Relaxed structures: Pm-3m Fe4N(100) on Fm-3m Al(100)

5 cells of Fe4N(100) on 9 of Al(100), with [02-1] along [011]; the film is strained by −0.4% and −0.4% in the plane and +0.5% along its normal. The learned potential PET-MAD placed the film on the substrate, for up to three pairs of terminations. DFT then relaxed up to 6 Å on each side of the interface, with the rest of the substrate held and the rest of the film rigid, and the same atoms of each slab alone.

The interface (54 Al, 80 Fe and 20 N atoms), relaxed in r2SCAN+rVV10:
154
Lattice="8.4381 0 0 0 8.4381 0 0 0 40.32" pbc="T T F"
Al 1.404 1.403 7.434
Al 4.217 1.403 7.434
Al 7.029 1.403 7.434
Al 1.404 4.216 7.434
Al 4.217 4.216 7.434
Al 7.029 4.216 7.434
Al 1.404 7.028 7.434
Al 4.217 7.028 7.434
Al 7.029 7.028 7.434
Al 2.81 2.811 9.463
Al 5.623 2.811 9.463
Al 8.435 2.811 9.463
Al 2.81 5.624 9.463
Al 5.623 5.624 9.463
Al 8.435 5.624 9.463
Al 2.81 8.436 9.463
Al 5.623 8.436 9.463
Al 8.435 8.436 9.463
Al 1.406 1.406 11.477
Al 4.219 1.406 11.477
Al 7.031 1.406 11.477
Al 1.406 4.219 11.477
Al 4.219 4.219 11.477
Al 7.031 4.219 11.477
Al 1.406 7.032 11.477
Al 4.219 7.032 11.477
Al 7.031 7.032 11.477
Al 0.018 0.001 13.417
Al 2.81 2.788 13.423
Al 5.646 2.813 13.441
Al 2.814 5.65 13.422
Al 8.418 5.624 13.441
Al 5.605 8.437 13.418
Al 2.812 0 13.495
Al 0 2.832 13.452
Al 5.624 5.606 13.45
Al 7.135 1.386 15.304
Al 4.208 4.11 15.302
Al 1.421 4.33 15.305
Al 6.925 7.047 15.303
Al 4.349 1.282 15.452
Al 1.524 1.546 15.481
Al 4.095 6.896 15.481
Al 1.272 7.16 15.451
Al 7.034 4.219 15.579
Al 2.81 0.011 17.554
Al 0.124 0.749 17.628
Al 6.155 2.081 17.602
Al 3.468 2.666 17.579
Al 0.751 3.429 17.647
Al 4.864 5.033 17.64
Al 2.148 5.794 17.584
Al 7.904 6.388 17.611
Al 5.497 7.714 17.621
Fe 4.482 0.916 19.301
Fe 1.143 7.549 19.304
Fe 1.876 1.715 19.428
Fe 7.761 2.557 19.406
Fe 2.812 4.23 19.358
Fe 6.289 5.897 19.404
Fe 3.746 6.751 19.427
Fe 7.029 0.009 19.485
Fe 5.277 3.401 19.533
Fe 0.343 5.063 19.538
Fe 2.811 0.015 21.25
Fe 0.245 0.832 21.273
N 4.484 0.859 21.257
Fe 6.144 1.734 21.332
Fe 3.59 2.523 21.298
N 7.855 2.537 21.309
Fe 1.103 3.398 21.316
N 2.811 4.232 21.285
Fe 4.519 5.066 21.315
Fe 2.037 5.943 21.298
N 6.205 5.926 21.308
Fe 7.918 6.727 21.332
N 1.139 7.605 21.259
Fe 5.377 7.63 21.272
Fe 7.029 4.231 21.363
Fe 7.031 0.012 23.17
Fe 4.478 0.856 23.175
Fe 1.944 1.691 23.177
Fe 7.871 2.536 23.197
Fe 5.319 3.385 23.202
Fe 2.813 4.233 23.188
Fe 0.306 5.079 23.201
Fe 6.192 5.928 23.197
Fe 3.681 6.775 23.177
Fe 1.148 7.61 23.176
Fe 2.813 0.013 25.08
Fe 0.281 0.857 25.08
N 4.5 0.857 25.08
Fe 6.188 1.701 25.08
Fe 3.656 2.545 25.08
N 7.875 2.545 25.08
Fe 1.125 3.389 25.08
N 2.813 4.233 25.08
Fe 7.032 4.233 25.08
Fe 4.5 5.076 25.08
Fe 1.969 5.92 25.08
N 6.188 5.92 25.08
Fe 7.875 6.764 25.08
N 1.125 7.608 25.08
Fe 5.344 7.608 25.08
Fe 7.032 0.013 26.983
Fe 4.5 0.857 26.983
Fe 1.969 1.701 26.983
Fe 7.875 2.545 26.983
Fe 5.344 3.389 26.983
Fe 2.813 4.233 26.983
Fe 0.281 5.076 26.983
Fe 6.188 5.92 26.983
Fe 3.656 6.764 26.983
Fe 1.125 7.608 26.983
Fe 2.813 0.013 28.887
Fe 0.281 0.857 28.887
N 4.5 0.857 28.887
Fe 6.188 1.701 28.887
Fe 3.656 2.545 28.887
N 7.875 2.545 28.887
Fe 1.125 3.389 28.887
N 2.813 4.233 28.887
Fe 7.032 4.233 28.887
Fe 4.5 5.076 28.887
Fe 1.969 5.92 28.887
N 6.188 5.92 28.887
Fe 7.875 6.764 28.887
N 1.125 7.608 28.887
Fe 5.344 7.608 28.887
Fe 7.032 0.013 30.79
Fe 4.5 0.857 30.79
Fe 1.969 1.701 30.79
Fe 7.875 2.545 30.79
Fe 5.344 3.389 30.79
Fe 2.813 4.233 30.79
Fe 0.281 5.076 30.79
Fe 6.188 5.92 30.79
Fe 3.656 6.764 30.79
Fe 1.125 7.608 30.79
Fe 2.813 0.013 32.693
Fe 0.281 0.857 32.693
N 4.5 0.857 32.693
Fe 6.188 1.701 32.693
Fe 3.656 2.545 32.693
N 7.875 2.545 32.693
Fe 1.125 3.389 32.693
N 2.813 4.233 32.693
Fe 7.032 4.233 32.693
Fe 4.5 5.076 32.693
Fe 1.969 5.92 32.693
N 6.188 5.92 32.693
Fe 7.875 6.764 32.693
N 1.125 7.608 32.693
Fe 5.344 7.608 32.693

The strained slab of Pm-3m Fe4N(100) alone (80 Fe and 20 N atoms), relaxed in r2SCAN+rVV10:
100
Lattice="8.4381 0 0 0 8.4381 0 0 0 26.88" pbc="T T F"
Fe 4.487 0.861 6.67
Fe 7.863 2.549 6.67
Fe 2.8 4.236 6.67
Fe 6.175 5.924 6.67
Fe 1.112 7.612 6.67
Fe 7.011 0.02 7.049
Fe 1.948 1.708 7.049
Fe 5.323 3.395 7.049
Fe 0.26 5.083 7.049
Fe 3.635 6.771 7.049
Fe 2.795 0.02 8.69
Fe 0.263 0.862 8.691
N 4.483 0.863 8.695
Fe 6.17 1.708 8.69
Fe 3.638 2.549 8.691
N 7.859 2.55 8.695
Fe 1.108 3.395 8.69
N 2.796 4.238 8.695
Fe 7.014 4.237 8.691
Fe 4.483 5.083 8.69
Fe 1.951 5.925 8.691
N 6.171 5.925 8.695
Fe 7.858 6.771 8.69
N 1.108 7.613 8.695
Fe 5.326 7.612 8.691
Fe 7.024 0.017 10.589
Fe 4.494 0.859 10.597
Fe 1.961 1.704 10.589
Fe 7.87 2.547 10.597
Fe 5.336 3.392 10.588
Fe 2.807 4.235 10.597
Fe 0.273 5.079 10.589
Fe 6.182 5.922 10.597
Fe 3.649 6.767 10.588
Fe 1.119 7.61 10.597
Fe 2.813 0.014 12.488
Fe 0.281 0.858 12.488
N 4.5 0.858 12.488
Fe 6.188 1.701 12.488
Fe 3.657 2.545 12.488
N 7.876 2.545 12.488
Fe 1.125 3.389 12.488
N 2.813 4.233 12.488
Fe 7.032 4.233 12.488
Fe 4.5 5.077 12.488
Fe 1.969 5.92 12.488
N 6.188 5.92 12.488
Fe 7.876 6.764 12.488
N 1.125 7.608 12.488
Fe 5.344 7.608 12.488
Fe 7.032 0.014 14.392
Fe 4.5 0.858 14.392
Fe 1.969 1.701 14.392
Fe 7.876 2.545 14.392
Fe 5.344 3.389 14.392
Fe 2.813 4.233 14.392
Fe 0.281 5.077 14.392
Fe 6.188 5.92 14.392
Fe 3.657 6.764 14.392
Fe 1.125 7.608 14.392
Fe 2.813 0.014 16.295
Fe 0.281 0.858 16.295
N 4.5 0.858 16.295
Fe 6.188 1.701 16.295
Fe 3.657 2.545 16.295
N 7.876 2.545 16.295
Fe 1.125 3.389 16.295
N 2.813 4.233 16.295
Fe 7.032 4.233 16.295
Fe 4.5 5.077 16.295
Fe 1.969 5.92 16.295
N 6.188 5.92 16.295
Fe 7.876 6.764 16.295
N 1.125 7.608 16.295
Fe 5.344 7.608 16.295
Fe 7.032 0.014 18.198
Fe 4.5 0.858 18.198
Fe 1.969 1.701 18.198
Fe 7.876 2.545 18.198
Fe 5.344 3.389 18.198
Fe 2.813 4.233 18.198
Fe 0.281 5.077 18.198
Fe 6.188 5.92 18.198
Fe 3.657 6.764 18.198
Fe 1.125 7.608 18.198
Fe 2.813 0.014 20.102
Fe 0.281 0.858 20.102
N 4.5 0.858 20.102
Fe 6.188 1.701 20.102
Fe 3.657 2.545 20.102
N 7.876 2.545 20.102
Fe 1.125 3.389 20.102
N 2.813 4.233 20.102
Fe 7.032 4.233 20.102
Fe 4.5 5.077 20.102
Fe 1.969 5.92 20.102
N 6.188 5.92 20.102
Fe 7.876 6.764 20.102
N 1.125 7.608 20.102
Fe 5.344 7.608 20.102
